Relaxed surfaces of Ag2ZnSnTe3S (Cm)

Miller indices refer to the conventional cell with roughly a = 8.6 Å, b = 8.8 Å, c = 7.7 Å, beta = 123.6°. A slab's termination, or an adsorbate's site, needn't be the most stable one. Unless it was free, the lattice is the bulk crystal's, which may come from another functional.

A (31-1) slab (16 Ag, 8 S, 8 Sn, 24 Te and 8 Zn atoms), relaxed in r2SCAN+rVV10 with the first 24 atoms held:
64
Lattice="11.5369 0 0 -0.5401 15.4067 0 0 0 24.8588" pbc="T T F"
Ag 3.327 1.49 10.606
Ag 3.057 9.193 10.606
S 3.896 3.92 10.812
S 3.626 11.623 10.812
Zn 10.631 2.411 11.35
Zn 10.361 10.115 11.35
Te 11.301 4.97 11.525
Te 11.031 12.673 11.525
Ag 6.205 3.747 11.765
Ag 5.935 11.45 11.765
Te 7.241 6.273 12.25
Te 6.971 13.976 12.25
Sn 2.377 5.027 12.429
Sn 2.107 12.73 12.429
Te 3.166 7.637 12.895
Te 2.896 15.34 12.895
Ag 9.82 6.581 13.221
Ag 9.55 14.284 13.221
S 10.66 1.307 13.427
S 10.39 9.01 13.427
Zn 5.588 7.502 13.964
Zn 5.318 15.205 13.964
Te 6.528 2.357 14.14
Te 6.258 10.06 14.14
Te 1.601 5.17 7.393
Sn 11.23 3.121 7.773
Te 0.887 11.745 7.889
S 8.346 14.401 8.045
S 8.754 6.668 8.112
Ag 8.763 4.321 8.592
Te 4.632 7.696 8.677
Ag 8.323 12.143 8.725
Te 4.135 15.204 8.652
Ag 11.108 6.298 8.959
Zn 2.913 12.916 9.033
Ag 10.707 13.917 9.044
Zn 3.481 5.425 9.112
Te 0.516 9.363 9.408
Te 0.684 1.182 9.631
Sn 6.755 15.134 9.704
Sn 7.169 7.481 9.751
Te 8.123 2.391 10.29
Te 7.92 10.124 10.32
Ag 1.095 8.435 14.46
Ag 1.442 1.083 14.638
Te 1.96 11.262 14.786
Te 2.369 3.826 14.947
Sn 8.926 10.14 15.017
Sn 9.172 2.31 15.111
Ag 4.572 11.833 15.232
Ag 5.178 4.406 15.267
Te 9.587 5.009 15.566
Zn 0.536 5.55 15.743
Te 9.319 12.818 15.704
Zn 0.37 13.062 15.816
S 5.475 6.665 16.049
S 5.093 14.101 15.989
Ag 7.812 6.988 16.435
Sn 4.115 0.676 16.573
Ag 7.331 14.775 16.602
Te 0.739 7.776 17.077
Te 0.981 15.143 17.124
Te 9.638 8.684 17.399
Te 9.449 1.236 17.549
